Relaxed structures: R32 Ni3S2(10-11) on F-43m AlP(110)

4 cells of Ni3S2(10-11) on 3 of AlP(110), with [1-210] along [001]; the film is strained by +1.4% and −3.5% in the plane and +1.4% along its normal. The learned potential PET-MAD placed the film on the substrate, for up to three pairs of terminations. DFT then relaxed up to 6 Å on each side of the interface, with the rest of the substrate held and the rest of the film rigid, and the same atoms of each slab alone.

The interface (30 Al, 36 Ni, 30 P and 24 S atoms), relaxed in r2SCAN+rVV10:
120
Lattice="0 5.4636 0 -11.59 0 0 0 0 43.2" pbc="T T F"
P -7.732 1.223 6.69
P -3.868 1.223 6.69
P -0.005 1.223 6.69
Al -9.663 2.326 7.298
Al -5.799 2.326 7.298
Al -1.936 2.326 7.298
Al -7.728 0.003 8.712
Al -3.864 0.003 8.712
Al -0.001 0.003 8.712
P -9.66 4.099 8.807
P -5.797 4.099 8.807
P -1.934 4.099 8.807
P -7.727 1.342 10.705
P -3.863 1.342 10.705
P 0 1.342 10.705
Al -9.657 2.717 10.744
Al -5.794 2.717 10.744
Al -1.93 2.717 10.744
Al -7.727 0 12.652
Al -3.863 0 12.652
Al 0 0 12.652
P -9.658 4.098 12.652
P -5.795 4.098 12.652
P -1.932 4.098 12.652
P -7.727 1.366 14.584
P -3.863 1.366 14.584
P 0 1.366 14.584
Al -9.658 2.732 14.584
Al -5.795 2.732 14.584
Al -1.932 2.732 14.584
Al -7.727 0 16.515
Al -3.863 0 16.515
Al 0 0 16.515
P -9.658 4.098 16.515
P -5.795 4.098 16.515
P -1.932 4.098 16.515
P -7.727 1.366 18.447
P -3.863 1.366 18.447
P 0 1.366 18.447
Al -9.658 2.732 18.447
Al -5.795 2.732 18.447
Al -1.932 2.732 18.447
Al -11.588 0.02 20.396
Al -7.746 0.001 20.378
P -9.668 4.104 20.389
P -5.791 4.112 20.35
P -1.937 4.096 20.392
Al -3.858 5.451 20.362
Al -5.775 2.679 22.219
P -7.732 1.429 22.267
P -0.002 1.484 22.279
Al -2.004 2.697 22.31
P -3.876 1.266 22.354
Al -9.633 2.825 22.387
Al -7.536 0.021 24.114
Al -0.136 0.061 24.109
P -9.628 4.497 24.096
Al -3.889 5.128 24.115
P -5.886 3.882 24.182
P -1.755 3.879 24.321
Ni -2.69 4.894 26.134
S -6.952 0.786 26.244
S -0.949 0.828 26.177
Ni -6.201 2.872 26.209
Ni -0.725 2.986 26.234
Ni -9.07 5.135 26.233
S -10.097 3.229 26.302
S -4.066 3.204 26.474
Ni -8.47 2.084 27.237
Ni -2.61 1.862 27.341
Ni -5.353 4.862 27.254
Ni -11.302 4.874 27.366
S -9.774 0.624 28.323
S -6.934 3.365 28.313
Ni -7.633 5.431 28.314
S -3.998 0.597 28.437
Ni -10.594 2.693 28.396
Ni -4.809 2.683 28.418
S -1.141 3.3 28.41
Ni -1.907 5.29 28.468
S -6.995 0.624 30.391
S -1.202 0.613 30.423
Ni -6.266 2.693 30.374
Ni -0.433 2.659 30.412
S -4.116 3.35 30.428
S -9.898 3.361 30.414
Ni -9.124 5.425 30.364
Ni -3.355 5.409 30.436
Ni -8.417 2.063 31.429
Ni -2.622 2.063 31.429
Ni -11.315 4.795 31.429
Ni -5.52 4.795 31.429
S -9.835 0.624 32.433
S -4.04 0.624 32.433
S -6.938 3.356 32.433
S -1.143 3.356 32.433
Ni -10.589 2.679 32.462
Ni -4.794 2.679 32.462
Ni -7.691 5.41 32.462
Ni -1.896 5.41 32.462
Ni -6.295 2.69 34.428
Ni -0.5 2.69 34.428
Ni -9.193 5.421 34.428
Ni -3.398 5.421 34.428
S -7.009 0.617 34.471
S -1.214 0.617 34.471
S -9.906 3.349 34.471
S -4.111 3.349 34.471
Ni -8.4 2.039 35.524
Ni -2.605 2.039 35.524
Ni -11.297 4.771 35.524
Ni -5.502 4.771 35.524
Ni -10.627 2.537 36.391
Ni -4.832 2.537 36.391
Ni -7.729 5.268 36.391
Ni -1.934 5.268 36.391
S -9.759 0.577 36.546
S -3.964 0.577 36.546
S -6.862 3.309 36.546
S -1.067 3.309 36.546

The strained slab of R32 Ni3S2(10-11) alone (36 Ni and 24 S atoms), relaxed in r2SCAN+rVV10:
60
Lattice="0 5.4636 0 -11.59 0 0 0 0 24" pbc="T T F"
S -7.108 0.6 6.864
S -1.313 0.6 6.864
S -10.006 3.332 6.863
S -4.211 3.332 6.863
Ni -6.241 2.566 7.041
Ni -0.446 2.566 7.041
Ni -9.138 5.297 7.041
Ni -3.343 5.297 7.041
Ni -8.474 2.065 7.915
Ni -2.679 2.065 7.914
Ni -11.372 4.797 7.914
Ni -5.577 4.797 7.914
S -9.878 0.642 8.953
S -4.083 0.642 8.953
Ni -10.593 2.713 9.004
Ni -4.798 2.713 9.004
S -6.98 3.374 8.953
S -1.185 3.374 8.953
Ni -7.695 5.444 9.004
Ni -1.9 5.445 9.004
S -7.036 0.649 10.995
S -1.241 0.649 10.995
Ni -6.285 2.707 10.969
Ni -0.49 2.707 10.968
S -9.934 3.381 10.995
S -4.139 3.381 10.995
Ni -9.182 5.439 10.968
Ni -3.387 5.439 10.968
Ni -8.456 2.087 12.004
Ni -2.661 2.087 12.004
Ni -11.353 4.819 12.004
Ni -5.558 4.819 12.004
S -9.874 0.648 13.009
S -4.079 0.648 13.009
Ni -10.628 2.703 13.037
Ni -4.833 2.703 13.037
S -6.977 3.38 13.009
S -1.182 3.38 13.009
Ni -7.73 5.435 13.037
Ni -1.935 5.435 13.037
S -7.048 0.641 15.046
S -1.253 0.641 15.046
Ni -6.334 2.714 15.003
Ni -0.539 2.714 15.003
S -9.945 3.373 15.046
S -4.15 3.373 15.046
Ni -9.232 5.446 15.003
Ni -3.437 5.446 15.003
Ni -8.438 2.063 16.1
Ni -2.644 2.063 16.1
Ni -11.336 4.795 16.1
Ni -5.541 4.795 16.1
Ni -10.665 2.561 16.966
Ni -4.87 2.561 16.966
Ni -7.768 5.292 16.966
Ni -1.973 5.292 16.966
S -9.798 0.601 17.121
S -4.003 0.601 17.121
S -6.9 3.333 17.121
S -1.105 3.333 17.121
